Relaxed structures from a DFT study of these cases:
- (cyclopentadienyl)trimethoxohafnium adsorbed on bare Co(0001)
- the reaction HfCp(OMe)3 → Hf(C5H5)(OMe)2* + OMe* (HfCp(OMe)3 = (cyclopentadienyl)trimethoxohafnium) on bare Co(0001)
- the reaction HfCp(OMe)3 → Hf(OMe)3* + C5H5* (HfCp(OMe)3 = (cyclopentadienyl)trimethoxohafnium) on bare Co(0001)
- the reaction HfCp(OMe)3 → C8H13HfO3* + H* (by C-H scission; HfCp(OMe)3 = (cyclopentadienyl)trimethoxohafnium) on bare Co(0001)

They can include metastable forms and reference structures, such as a clean host or a free molecule. Learned potentials proposed many of the starting structures, and made any amorphous part.

A slab (C8Co64H14HfO3, net moment 115 μB), relaxed in r2SCAN+rVV10 with the first 32 atoms held:
90
Lattice="9.8533 0 0 -4.9267 8.5332 0 0 0 27.5" pbc="T T F"
Co 0 1.422 6
Co 2.463 1.422 6
Co 4.927 1.422 6
Co 7.39 1.422 6
Co -1.232 3.556 6
Co 1.232 3.556 6
Co 3.695 3.556 6
Co 6.158 3.556 6
Co -2.463 5.689 6
Co 0 5.689 6
Co 2.463 5.689 6
Co 4.927 5.689 6
Co -3.695 7.822 6
Co -1.232 7.822 6
Co 1.232 7.822 6
Co 3.695 7.822 6
Co 1.232 0.711 8.001
Co 3.695 0.711 8.001
Co 6.158 0.711 8.001
Co 8.622 0.711 8.001
Co 0 2.844 8.001
Co 2.463 2.844 8.001
Co 4.927 2.844 8.001
Co 7.39 2.844 8.001
Co -1.232 4.978 8.001
Co 1.232 4.978 8.001
Co 3.695 4.978 8.001
Co 6.158 4.978 8.001
Co -2.463 7.111 8.001
Co 0 7.111 8.001
Co 2.463 7.111 8.001
Co 4.927 7.111 8.001
Co 7.375 1.451 10.04
Co 3.686 3.56 10.042
Co -2.47 5.689 10.04
Co -0.002 5.691 10.035
Co -3.705 7.83 10.043
Co -1.233 7.83 10.046
Co 3.673 7.79 10.045
Co 2.465 1.422 10.065
Co 4.919 1.42 10.054
Co 0.021 1.455 10.05
Co -1.233 3.541 10.14
Co 1.215 3.555 10.083
Co 6.171 3.553 10.078
Co 2.459 5.709 10.097
Co 4.927 5.681 10.053
Co 1.258 7.818 10.086
Co 8.633 0.68 11.866
Co 1.206 0.709 11.99
Co 3.687 0.723 11.984
Co 6.149 0.732 11.97
Co 2.444 2.855 11.986
Co 4.924 2.859 11.971
Co -1.234 5.042 11.958
Co 1.228 4.975 11.976
Co 3.688 4.962 11.979
Co 6.148 4.984 11.976
Co -2.47 7.122 11.954
Co -0.007 7.129 11.954
Co 4.938 7.12 11.97
Co 7.387 2.813 12.14
Co -0.019 2.815 12.19
Co 2.476 7.141 12.218
O -1.292 2.836 13.851
H -1.508 4.873 14.242
O 2.526 7.346 14.186
Hf 8.275 0.721 14.483
H -3.397 8.242 14.546
C -1.365 3.922 14.776
H 1.584 5.608 14.754
H 5.206 2.817 14.925
H 0.6 7.087 14.905
C 1.61 6.671 15.022
O 6.573 1.3 15.129
C 0.791 0.042 15.263
H 1.124 2.237 15.302
H 4.547 1.256 15.442
H 7.637 3.778 15.448
H -0.439 3.986 15.354
C 5.404 1.932 15.545
C 0.585 1.378 15.679
H 4.677 6.691 15.818
C 4.796 7.756 15.954
H 1.91 6.768 16.072
C -0.459 1.385 16.631
H 5.485 2.242 16.594
C 8.951 0.049 16.801
H -0.861 2.25 17.136
H 3.225 8.263 17.453

A slab (C8Co64H14HfO3, net moment 114.6 μB), relaxed in r2SCAN+rVV10 with the first 32 atoms held:
90
Lattice="9.8533 0 0 -4.9267 8.5332 0 0 0 27.5" pbc="T T F"
Co 0 1.422 6
Co 2.463 1.422 6
Co 4.927 1.422 6
Co 7.39 1.422 6
Co -1.232 3.556 6
Co 1.232 3.556 6
Co 3.695 3.556 6
Co 6.158 3.556 6
Co -2.463 5.689 6
Co 0 5.689 6
Co 2.463 5.689 6
Co 4.927 5.689 6
Co -3.695 7.822 6
Co -1.232 7.822 6
Co 1.232 7.822 6
Co 3.695 7.822 6
Co 1.232 0.711 8.001
Co 3.695 0.711 8.001
Co 6.158 0.711 8.001
Co 8.622 0.711 8.001
Co 0 2.844 8.001
Co 2.463 2.844 8.001
Co 4.927 2.844 8.001
Co 7.39 2.844 8.001
Co -1.232 4.978 8.001
Co 1.232 4.978 8.001
Co 3.695 4.978 8.001
Co 6.158 4.978 8.001
Co -2.463 7.111 8.001
Co 0 7.111 8.001
Co 2.463 7.111 8.001
Co 4.927 7.111 8.001
Co 0.017 1.398 10.046
Co 4.919 1.423 10.047
Co -1.256 3.568 10.016
Co 4.922 5.692 10.034
Co -1.242 7.82 10.036
Co 1.226 7.827 10.048
Co 3.683 7.815 10.047
Co 2.431 1.441 10.123
Co 7.388 1.43 10.06
Co 3.684 3.546 10.074
Co 1.259 3.569 10.096
Co 6.151 3.56 10.058
Co -2.472 5.698 10.051
Co 0.011 5.671 10.077
Co 2.438 5.687 10.087
Co -3.7 7.851 10.1
Co -0.062 2.849 11.887
Co 3.705 0.697 11.957
Co 6.163 0.713 11.973
Co 8.609 0.726 11.974
Co 4.962 2.839 11.962
Co 7.407 2.845 12.011
Co -1.245 4.964 11.974
Co 3.702 4.989 11.958
Co 6.153 4.981 11.977
Co -2.458 7.102 11.971
Co -0.011 7.119 11.953
Co 2.459 7.133 11.974
Co 4.91 7.095 11.965
Co 2.517 2.855 12.134
Co 1.211 4.981 12.146
Co 1.197 0.703 12.185
O 0.984 4.906 14.099
O 1.058 0.766 14.172
Hf 0.593 2.819 14.345
O 2.637 2.907 14.256
H 1.775 6.771 14.487
H 3.538 1.056 14.578
H 5.069 7.491 14.612
H 4.61 2.476 14.653
H -3.011 7.494 14.675
H 7.243 2.962 14.768
C 3.606 2.107 14.896
C 1.733 5.766 14.929
C -3.905 8.091 14.894
H 2.758 5.393 15.049
C 8.109 2.913 15.413
H 8.433 0.724 15.634
H -1.229 5.055 15.701
C 8.734 1.733 15.879
C -1.027 4.018 15.922
H 1.261 5.846 15.916
H 3.471 2.151 15.984
H -3.944 8.284 15.971
C -0.023 2.11 16.689
C 0.036 3.523 16.713
H 0.652 1.447 17.209
H 0.766 4.112 17.249

A slab (C8Co64H14HfO3, net moment 114.3 μB), relaxed in r2SCAN+rVV10 with the first 32 atoms held:
90
Lattice="9.8533 0 0 -4.9267 8.5332 0 0 0 27.5" pbc="T T F"
Co 0 1.422 6
Co 2.463 1.422 6
Co 4.927 1.422 6
Co 7.39 1.422 6
Co -1.232 3.556 6
Co 1.232 3.556 6
Co 3.695 3.556 6
Co 6.158 3.556 6
Co -2.463 5.689 6
Co 0 5.689 6
Co 2.463 5.689 6
Co 4.927 5.689 6
Co -3.695 7.822 6
Co -1.232 7.822 6
Co 1.232 7.822 6
Co 3.695 7.822 6
Co 1.232 0.711 8.001
Co 3.695 0.711 8.001
Co 6.158 0.711 8.001
Co 8.622 0.711 8.001
Co 0 2.844 8.001
Co 2.463 2.844 8.001
Co 4.927 2.844 8.001
Co 7.39 2.844 8.001
Co -1.232 4.978 8.001
Co 1.232 4.978 8.001
Co 3.695 4.978 8.001
Co 6.158 4.978 8.001
Co -2.463 7.111 8.001
Co 0 7.111 8.001
Co 2.463 7.111 8.001
Co 4.927 7.111 8.001
Co -1.236 3.565 10.043
Co -0.011 5.688 10.043
Co -0.004 1.424 10.052
Co 2.477 1.437 10.122
Co 4.917 1.427 10.089
Co 7.384 1.423 10.057
Co 1.246 3.547 10.069
Co 3.69 3.537 10.121
Co 6.136 3.55 10.066
Co -2.468 5.691 10.052
Co 2.461 5.691 10.053
Co 4.918 5.691 10.052
Co -3.701 7.829 10.052
Co -1.239 7.844 10.066
Co 1.227 7.826 10.057
Co 3.691 7.824 10.059
Co 1.2 0.711 11.982
Co 6.183 0.696 11.999
Co 8.616 0.712 11.982
Co -0.026 2.856 11.96
Co 7.409 2.856 11.958
Co -1.241 4.983 11.99
Co 1.208 4.996 11.96
Co 3.679 5.007 11.983
Co 6.159 4.992 11.965
Co -2.476 7.103 11.965
Co -0.001 7.089 11.958
Co 2.459 7.116 11.981
Co 4.919 7.115 11.982
Co 3.702 0.675 12.078
Co 2.4 2.883 12.145
Co 4.963 2.857 12.074
C 4.757 1.519 13.967
C 3.423 0.921 14.119
C 2.454 2.025 14.135
C 4.624 2.974 14.114
C 3.186 3.277 14.135
H 5.669 0.986 14.233
H 1.429 1.912 14.464
H 5.401 3.64 14.47
H 2.783 4.227 14.463
H -1.704 8.45 14.474
H 4.171 5.611 16.02
H 1.921 8.489 16.022
H 0.696 0.27 16.16
Hf 3.824 2.065 16.281
O 5.325 1.045 16.884
C 6.404 0.168 17.003
O 3.987 3.822 17.038
C 4.225 5.198 17.036
C 1.047 0.593 17.15
O 2.258 1.278 17.058
H 5.219 5.417 17.439
H 1.154 7.754 17.445
H 7.178 0.603 17.643
H 0.279 1.233 17.594
H 3.481 5.711 17.655
H -3.766 8.236 17.778

A slab (C8Co64H14HfO3, net moment 114.8 μB), relaxed in r2SCAN+rVV10 with the first 32 atoms held:
90
Lattice="9.8533 0 0 -4.9267 8.5332 0 0 0 27.5" pbc="T T F"
Co 0 1.422 6
Co 2.463 1.422 6
Co 4.927 1.422 6
Co 7.39 1.422 6
Co -1.232 3.556 6
Co 1.232 3.556 6
Co 3.695 3.556 6
Co 6.158 3.556 6
Co -2.463 5.689 6
Co 0 5.689 6
Co 2.463 5.689 6
Co 4.927 5.689 6
Co -3.695 7.822 6
Co -1.232 7.822 6
Co 1.232 7.822 6
Co 3.695 7.822 6
Co 1.232 0.711 8.001
Co 3.695 0.711 8.001
Co 6.158 0.711 8.001
Co 8.622 0.711 8.001
Co 0 2.844 8.001
Co 2.463 2.844 8.001
Co 4.927 2.844 8.001
Co 7.39 2.844 8.001
Co -1.232 4.978 8.001
Co 1.232 4.978 8.001
Co 3.695 4.978 8.001
Co 6.158 4.978 8.001
Co -2.463 7.111 8.001
Co 0 7.111 8.001
Co 2.463 7.111 8.001
Co 4.927 7.111 8.001
Co -0.036 1.468 10.039
Co 6.162 3.554 10.033
Co -0.008 5.696 10.032
Co 2.462 5.693 10.04
Co -3.683 7.78 10.023
Co 1.225 7.829 10.047
Co 3.699 7.83 10.046
Co 2.489 1.431 10.065
Co 4.91 1.412 10.087
Co 7.377 1.421 10.054
Co 1.221 3.543 10.117
Co -1.225 3.559 10.084
Co 3.677 3.559 10.059
Co -2.462 5.71 10.094
Co 4.919 5.677 10.051
Co -1.267 7.844 10.123
Co 1.172 0.66 11.83
Co 1.224 5.043 11.949
Co 6.18 0.72 11.973
Co 8.639 0.712 11.995
Co 7.411 2.85 11.983
Co 4.929 2.871 11.958
Co -1.217 4.965 11.975
Co 3.696 4.991 11.966
Co 6.155 4.953 11.966
Co 0 7.13 11.959
Co 2.467 7.126 11.959
Co 4.904 7.112 11.976
Co 3.704 0.761 12.148
Co 2.446 2.835 12.059
Co 0.033 2.813 12.211
Co -2.479 7.1 12.173
O 1.454 2.764 13.838
H 1.72 4.788 14.249
O -2.528 7.184 14.178
Hf 1.611 0.573 14.297
O 3.574 1.084 14.307
H 6.698 5.286 14.727
H -1.401 5.532 14.659
H 3.369 8.525 14.726
H 5.576 1.075 14.775
C 1.706 3.818 14.766
C -2.352 6.008 14.931
H -0.155 8.025 14.896
C 4.649 0.569 15.067
H 2.686 3.669 15.232
C 9.144 0.198 15.365
H -0.728 2.41 15.481
H 0.927 3.848 15.533
C -0.274 1.476 15.777
H 5.035 6.706 15.759
C 5.093 7.772 15.918
H -2.338 6.236 16.003
H 4.473 0.744 16.135
C 0.869 1.311 16.593
C -3.784 8.457 16.681
H 1.438 2.096 17.07
H -2.973 8.009 17.236

A slab (C8Co64H14HfO3, net moment 114.3 μB), relaxed in r2SCAN+rVV10 with the first 32 atoms held:
90
Lattice="9.8533 0 0 -4.9267 8.5332 0 0 0 27.5" pbc="T T F"
Co 0 1.422 6
Co 2.463 1.422 6
Co 4.927 1.422 6
Co 7.39 1.422 6
Co -1.232 3.556 6
Co 1.232 3.556 6
Co 3.695 3.556 6
Co 6.158 3.556 6
Co -2.463 5.689 6
Co 0 5.689 6
Co 2.463 5.689 6
Co 4.927 5.689 6
Co -3.695 7.822 6
Co -1.232 7.822 6
Co 1.232 7.822 6
Co 3.695 7.822 6
Co 1.232 0.711 8.001
Co 3.695 0.711 8.001
Co 6.158 0.711 8.001
Co 8.622 0.711 8.001
Co 0 2.844 8.001
Co 2.463 2.844 8.001
Co 4.927 2.844 8.001
Co 7.39 2.844 8.001
Co -1.232 4.978 8.001
Co 1.232 4.978 8.001
Co 3.695 4.978 8.001
Co 6.158 4.978 8.001
Co -2.463 7.111 8.001
Co 0 7.111 8.001
Co 2.463 7.111 8.001
Co 4.927 7.111 8.001
Co 4.925 1.425 10.049
Co 7.385 1.425 10.05
Co 6.154 3.568 10.046
Co -1.242 7.819 10.039
Co 3.698 7.819 10.04
Co -0.002 1.438 10.07
Co 2.455 1.438 10.069
Co -1.22 3.55 10.066
Co 3.675 3.55 10.065
Co -2.463 5.689 10.061
Co 0.013 5.686 10.074
Co 2.44 5.687 10.076
Co 4.917 5.689 10.062
Co -3.7 7.83 10.064
Co 1.228 7.834 10.051
Co 1.227 3.569 10.161
Co 1.228 0.701 11.986
Co 3.714 0.695 11.954
Co 6.155 0.721 11.986
Co 8.596 0.695 11.957
Co 4.94 2.846 11.959
Co 7.37 2.846 11.96
Co -1.234 4.985 11.964
Co 3.69 4.985 11.964
Co 6.154 4.983 11.991
Co -2.465 7.114 11.984
Co -0.005 7.141 11.963
Co 2.463 7.141 11.965
Co 4.921 7.114 11.988
Co -0.043 2.819 12.084
Co 2.502 2.819 12.08
Co 1.227 5.053 12.158
C 1.228 2.36 14.009
H 1.23 1.299 14.249
C 0.044 3.204 14.163
C 2.41 3.21 14.151
C 0.503 4.593 14.208
C 1.944 4.598 14.201
H -0.936 2.862 14.472
H 3.39 2.871 14.467
H -0.119 5.424 14.513
H 2.563 5.431 14.505
H 4.513 4.765 16.106
H -3.521 8.23 16.079
H -1.984 4.974 16.191
Hf 1.239 3.393 16.332
O 1.315 1.576 16.919
C 3.955 5.009 17.021
H 3.765 6.088 17.027
C 1.496 0.199 17.052
O -0.319 4.186 17.121
O 2.756 4.296 17.09
C -1.61 4.711 17.189
H -2.44 8.513 17.461
H -2.299 3.983 17.629
H -4.186 8.313 17.724
H -1.621 5.614 17.808
H 4.588 4.766 17.88

A slab (C8Co64H14HfO3, net moment 114.6 μB), relaxed in r2SCAN+rVV10 with the first 32 atoms held:
90
Lattice="9.8533 0 0 -4.9267 8.5332 0 0 0 27.5" pbc="T T F"
Co 0 1.422 6
Co 2.463 1.422 6
Co 4.927 1.422 6
Co 7.39 1.422 6
Co -1.232 3.556 6
Co 1.232 3.556 6
Co 3.695 3.556 6
Co 6.158 3.556 6
Co -2.463 5.689 6
Co 0 5.689 6
Co 2.463 5.689 6
Co 4.927 5.689 6
Co -3.695 7.822 6
Co -1.232 7.822 6
Co 1.232 7.822 6
Co 3.695 7.822 6
Co 1.232 0.711 8.001
Co 3.695 0.711 8.001
Co 6.158 0.711 8.001
Co 8.622 0.711 8.001
Co 0 2.844 8.001
Co 2.463 2.844 8.001
Co 4.927 2.844 8.001
Co 7.39 2.844 8.001
Co -1.232 4.978 8.001
Co 1.232 4.978 8.001
Co 3.695 4.978 8.001
Co 6.158 4.978 8.001
Co -2.463 7.111 8.001
Co 0 7.111 8.001
Co 2.463 7.111 8.001
Co 4.927 7.111 8.001
Co -1.246 3.553 10.032
Co 1.227 3.559 10.028
Co 3.7 3.553 10.033
Co 6.154 3.56 10.046
Co -0.004 5.693 10.033
Co 2.459 5.693 10.033
Co 1.227 7.835 10.039
Co 0.016 1.405 10.081
Co 2.439 1.405 10.081
Co 4.92 1.421 10.051
Co 7.388 1.421 10.05
Co -2.47 5.717 10.082
Co 4.923 5.717 10.084
Co -1.26 7.816 10.081
Co 3.714 7.815 10.081
Co -3.701 7.824 10.201
Co -0.017 2.866 11.929
Co 2.472 2.866 11.929
Co -1.222 4.957 11.94
Co 1.228 4.987 11.93
Co 3.676 4.956 11.942
Co 0.021 7.117 11.946
Co 2.434 7.117 11.946
Co 3.71 0.718 11.967
Co 6.155 0.717 11.989
Co 8.6 0.717 11.966
Co 4.929 2.838 11.979
Co 7.38 2.838 11.979
Co 6.155 4.955 11.953
Co 1.228 0.772 12.182
Co -2.421 7.085 12.174
Co 4.876 7.085 12.18
H -1.368 4.876 14.21
H 3.838 4.86 14.201
O 1.232 1.216 14.275
O -2.127 6.789 14.324
O 4.588 6.777 14.319
H 0.329 3.064 14.386
H 2.108 3.078 14.373
C 1.225 2.541 14.748
H -0.209 6.138 14.705
H 2.676 6.114 14.713
C -1.246 5.799 14.801
C 3.716 5.78 14.798
Hf -3.7 7.852 14.879
H 1.233 2.569 15.842
H 3.944 5.525 15.838
H -1.463 5.55 15.845
H -0.134 1.249 17.001
H 2.571 1.25 17.016
C 0.509 0.384 17.059
C 1.927 0.384 17.066
C -3.709 6.742 17.134
H -1.537 7.259 17.13
H 3.972 7.258 17.108
C -2.567 7.58 17.124
C 5.002 7.579 17.113
H 6.145 5.662 17.159

A slab (C8Co64H14HfO3, net moment 114.8 μB), relaxed in r2SCAN+rVV10 with the first 32 atoms held:
90
Lattice="9.8533 0 0 -4.9267 8.5332 0 0 0 27.5" pbc="T T F"
Co 0 1.422 6
Co 2.463 1.422 6
Co 4.927 1.422 6
Co 7.39 1.422 6
Co -1.232 3.556 6
Co 1.232 3.556 6
Co 3.695 3.556 6
Co 6.158 3.556 6
Co -2.463 5.689 6
Co 0 5.689 6
Co 2.463 5.689 6
Co 4.927 5.689 6
Co -3.695 7.822 6
Co -1.232 7.822 6
Co 1.232 7.822 6
Co 3.695 7.822 6
Co 1.232 0.711 8.001
Co 3.695 0.711 8.001
Co 6.158 0.711 8.001
Co 8.622 0.711 8.001
Co 0 2.844 8.001
Co 2.463 2.844 8.001
Co 4.927 2.844 8.001
Co 7.39 2.844 8.001
Co -1.232 4.978 8.001
Co 1.232 4.978 8.001
Co 3.695 4.978 8.001
Co 6.158 4.978 8.001
Co -2.463 7.111 8.001
Co 0 7.111 8.001
Co 2.463 7.111 8.001
Co 4.927 7.111 8.001
Co 3.694 3.549 10.041
Co 1.229 3.554 10.042
Co -2.472 5.695 10.038
Co 0.004 5.687 10.033
Co 2.462 5.692 10.048
Co 4.917 5.694 10.037
Co -1.238 7.819 10.039
Co 0.009 1.413 10.088
Co 2.448 1.42 10.069
Co 4.937 1.406 10.087
Co -1.258 3.537 10.07
Co 6.168 3.542 10.082
Co -3.697 7.836 10.075
Co 1.23 7.849 10.083
Co 3.687 7.839 10.052
Co 7.374 1.432 10.153
Co 0.01 2.879 11.947
Co -1.224 5.005 11.933
Co 6.141 5.004 11.939
Co -0.007 7.085 11.938
Co 2.466 7.095 11.948
Co 3.662 0.716 11.978
Co 8.663 0.712 12.05
Co 2.469 2.849 11.97
Co 4.904 2.827 11.963
Co 1.236 4.975 11.972
Co 3.69 4.967 11.971
Co -2.455 7.096 11.977
Co 4.913 7.089 11.954
Co 1.199 0.682 12.157
Co 6.143 0.669 12.171
Co 7.379 2.907 12.157
H -2.407 8.481 13.008
C -0.1 0.666 13.827
O 6.099 0.255 14.226
O 7.35 3.221 14.225
H 0.555 2.748 14.396
H 4.143 7.132 14.41
H 6.472 5.061 14.545
H 0.038 7.091 14.532
C 0.239 1.761 14.717
H -1.61 5.025 14.706
C 4.473 8.117 14.726
H 4.13 0.1 14.835
Hf 7.649 1.355 14.847
C -2.532 4.463 14.902
C 0.155 8.104 14.939
H 7.212 4.292 15.978
H 0.424 8.041 15.997
C 9.483 0.017 16.058
C 0.072 1.367 16.054
O 6.922 1.629 16.619
H 0.231 1.984 16.927
H 4.313 7.966 16.935
C 6.991 1.631 18.009
H 6.207 0.993 18.433
H 7.962 1.261 18.363
H 6.848 2.644 18.401

A slab (C8Co64H14HfO3, net moment 114.2 μB), relaxed in r2SCAN+rVV10 with the first 32 atoms held:
90
Lattice="9.8533 0 0 -4.9267 8.5332 0 0 0 27.5" pbc="T T F"
Co 0 1.422 6
Co 2.463 1.422 6
Co 4.927 1.422 6
Co 7.39 1.422 6
Co -1.232 3.556 6
Co 1.232 3.556 6
Co 3.695 3.556 6
Co 6.158 3.556 6
Co -2.463 5.689 6
Co 0 5.689 6
Co 2.463 5.689 6
Co 4.927 5.689 6
Co -3.695 7.822 6
Co -1.232 7.822 6
Co 1.232 7.822 6
Co 3.695 7.822 6
Co 1.232 0.711 8.001
Co 3.695 0.711 8.001
Co 6.158 0.711 8.001
Co 8.622 0.711 8.001
Co 0 2.844 8.001
Co 2.463 2.844 8.001
Co 4.927 2.844 8.001
Co 7.39 2.844 8.001
Co -1.232 4.978 8.001
Co 1.232 4.978 8.001
Co 3.695 4.978 8.001
Co 6.158 4.978 8.001
Co -2.463 7.111 8.001
Co 0 7.111 8.001
Co 2.463 7.111 8.001
Co 4.927 7.111 8.001
Co 4.913 1.429 10.024
Co 7.401 1.436 10.031
Co 1.229 7.813 10.022
Co 0.006 1.424 10.058
Co 2.457 1.42 10.066
Co -1.234 3.562 10.067
Co 1.23 3.558 10.057
Co 3.693 3.565 10.062
Co 6.162 3.573 10.08
Co -2.483 5.701 10.116
Co -0.008 5.688 10.061
Co 2.466 5.689 10.066
Co 4.933 5.694 10.083
Co -3.699 7.805 10.114
Co -1.248 7.819 10.079
Co 3.706 7.816 10.074
Co 6.16 0.712 11.907
Co 1.244 0.725 12.005
Co 3.726 0.728 11.991
Co 8.605 0.722 11.97
Co 0.004 2.847 11.977
Co 4.925 2.816 11.967
Co 7.387 2.821 12
Co 2.46 2.852 11.977
Co -1.215 4.985 12.002
Co 1.23 4.979 11.977
Co 3.679 4.972 12.013
Co 0.02 7.133 11.976
Co 2.43 7.136 11.976
Co 6.151 4.947 12.086
Co -2.421 7.14 12.111
Co 4.891 7.125 12.081
C 5.055 5.772 14.006
C 6.374 5.181 14.106
C -2.523 6.276 14.124
C 5.182 7.212 14.101
C -3.249 7.515 14.119
H 4.146 5.238 14.282
Hf 6.1 0.779 14.441
H 6.567 4.205 14.536
H -1.505 6.174 14.481
H 4.424 7.851 14.538
H -2.839 8.454 14.472
H -0.372 2.361 14.727
H 2.771 2.626 14.721
H 1.384 5.542 14.788
O 4.426 1.469 15.087
O 7.499 1.939 15.074
O 1.463 7.559 15.162
C -1.133 2.452 15.516
C 3.405 2.294 15.557
C 1.489 6.246 15.628
H -1.233 3.513 15.769
H 3.817 3.182 16.051
H 2.437 6.038 16.137
H 2.778 1.756 16.277
H 0.671 6.069 16.335
H -0.786 1.913 16.405

A slab (C8Co64H14HfO3, net moment 114.9 μB), relaxed in r2SCAN+rVV10 with the first 32 atoms held:
90
Lattice="9.8533 0 0 -4.9267 8.5332 0 0 0 27.5" pbc="T T F"
Co 0 1.422 6
Co 2.463 1.422 6
Co 4.927 1.422 6
Co 7.39 1.422 6
Co -1.232 3.556 6
Co 1.232 3.556 6
Co 3.695 3.556 6
Co 6.158 3.556 6
Co -2.463 5.689 6
Co 0 5.689 6
Co 2.463 5.689 6
Co 4.927 5.689 6
Co -3.695 7.822 6
Co -1.232 7.822 6
Co 1.232 7.822 6
Co 3.695 7.822 6
Co 1.232 0.711 8.001
Co 3.695 0.711 8.001
Co 6.158 0.711 8.001
Co 8.622 0.711 8.001
Co 0 2.844 8.001
Co 2.463 2.844 8.001
Co 4.927 2.844 8.001
Co 7.39 2.844 8.001
Co -1.232 4.978 8.001
Co 1.232 4.978 8.001
Co 3.695 4.978 8.001
Co 6.158 4.978 8.001
Co -2.463 7.111 8.001
Co 0 7.111 8.001
Co 2.463 7.111 8.001
Co 4.927 7.111 8.001
Co 2.456 1.409 10.011
Co 4.916 1.427 10.04
Co 6.168 3.542 10.043
Co -2.467 5.693 10.023
Co -3.7 7.82 10.039
Co 1.231 7.822 10.035
Co 3.688 7.839 10.045
Co -0.006 1.43 10.116
Co 7.39 1.421 10.105
Co -1.237 3.545 10.099
Co 1.205 3.583 10.07
Co 3.694 3.588 10.061
Co 0.018 5.687 10.068
Co 2.462 5.663 10.118
Co 4.902 5.683 10.072
Co -1.235 7.823 10.061
Co 2.451 2.79 11.91
Co -1.254 5.02 11.937
Co 6.181 4.971 11.94
Co 1.275 0.697 11.975
Co 3.685 0.733 11.993
Co 6.109 0.691 11.958
Co 4.928 2.834 11.966
Co -2.472 7.113 11.975
Co -0.009 7.132 11.967
Co 2.457 7.124 11.963
Co 4.923 7.147 11.952
Co 8.614 0.686 12.108
Co 0.011 2.813 12.126
Co 7.372 2.861 12.088
Co 1.184 4.973 12.128
Co 3.744 4.998 12.136
O 8.537 2.112 13.485
Hf 2.541 3.531 14.303
O 0.972 4.733 14.311
O 3.924 4.938 14.269
H 5.932 5.151 14.687
H 3.985 0.736 14.824
H -0.831 5.617 14.762
H 4.96 6.635 14.778
C 8.276 2.074 14.875
H 7.254 1.719 15.044
C 4.959 5.56 14.99
H 0.601 6.636 15.003
H 1.33 0.718 15.105
C 0.212 5.616 15.102
H -1.468 3.079 15.298
C 3.412 1.432 15.422
H 8.974 1.391 15.367
C 2.002 1.425 15.572
H 4.816 5.402 16.065
C 3.923 2.522 16.158
H 4.962 2.813 16.216
H 0.252 5.312 16.154
C 1.648 2.506 16.415
H 0.647 2.78 16.714
C 2.834 3.193 16.77
H 2.896 4.074 17.392

A slab (C8Co64H14HfO3, net moment 114.4 μB), relaxed in r2SCAN+rVV10 with the first 32 atoms held:
90
Lattice="9.8533 0 0 -4.9267 8.5332 0 0 0 27.5" pbc="T T F"
Co 0 1.422 6
Co 2.463 1.422 6
Co 4.927 1.422 6
Co 7.39 1.422 6
Co -1.232 3.555 6
Co 1.232 3.555 6
Co 3.695 3.555 6
Co 6.158 3.555 6
Co -2.463 5.689 6
Co 0 5.689 6
Co 2.463 5.689 6
Co 4.927 5.689 6
Co -3.695 7.822 6
Co -1.232 7.822 6
Co 1.232 7.822 6
Co 3.695 7.822 6
Co 1.232 0.711 8.001
Co 3.695 0.711 8.001
Co 6.158 0.711 8.001
Co 8.622 0.711 8.001
Co 0 2.844 8.001
Co 2.463 2.844 8.001
Co 4.927 2.844 8.001
Co 7.39 2.844 8.001
Co -1.232 4.978 8.001
Co 1.232 4.978 8.001
Co 3.695 4.978 8.001
Co 6.158 4.978 8.001
Co -2.463 7.111 8.001
Co 0 7.111 8.001
Co 2.463 7.111 8.001
Co 4.927 7.111 8.001
Co 7.398 1.414 10.043
Co -1.224 3.545 10.038
Co 1.239 3.558 10.036
Co 3.693 3.555 10.045
Co -2.483 5.648 10.002
Co 2.476 5.685 10.04
Co -3.732 7.862 10.026
Co 0.002 1.425 10.11
Co 2.458 1.395 10.096
Co 4.912 1.425 10.062
Co 6.151 3.574 10.085
Co -0.002 5.705 10.06
Co 4.955 5.702 10.115
Co -1.197 7.837 10.071
Co 1.217 7.806 10.083
Co 3.684 7.831 10.08
Co -2.508 7.066 11.799
Co 6.187 0.728 11.937
Co -1.22 4.997 11.942
Co 2.465 2.836 11.963
Co 4.908 2.837 11.961
Co 7.401 2.843 11.951
Co 0.017 2.906 11.956
Co 1.213 4.999 11.973
Co 3.685 4.976 11.97
Co 2.439 7.087 11.961
Co 4.915 7.126 12.046
Co 1.235 0.693 12.112
Co 3.699 0.703 12.117
Co 8.634 0.716 12.063
Co 6.174 4.96 12.202
Co -0.027 7.131 12.178
H 8.683 0.921 13.844
O -0.78 8.188 13.88
C 9.617 0.323 14.06
O 6.394 5.024 14.202
Hf -2.423 6.812 14.258
H 5.963 0.504 14.426
H 1.206 2.01 14.414
C 0.918 0.986 14.609
H 7.278 3.19 14.597
H 3.779 6.881 14.617
C 4.578 7.599 14.75
C 5.003 0.214 14.874
H 5.541 3.318 14.96
C 6.494 3.858 14.987
H 0.789 5.569 15.06
H 4.536 1.108 15.299
H -0.186 4.173 15.548
O -1.193 5.967 15.475
C 1.475 0.165 15.611
C -0.022 5.242 15.725
C -4.258 7.524 15.715
H 0.257 8.012 15.663
H 6.745 4.119 16.021
H 2.284 0.443 16.275
H 5.707 6.739 16.454
H 0.289 5.383 16.766
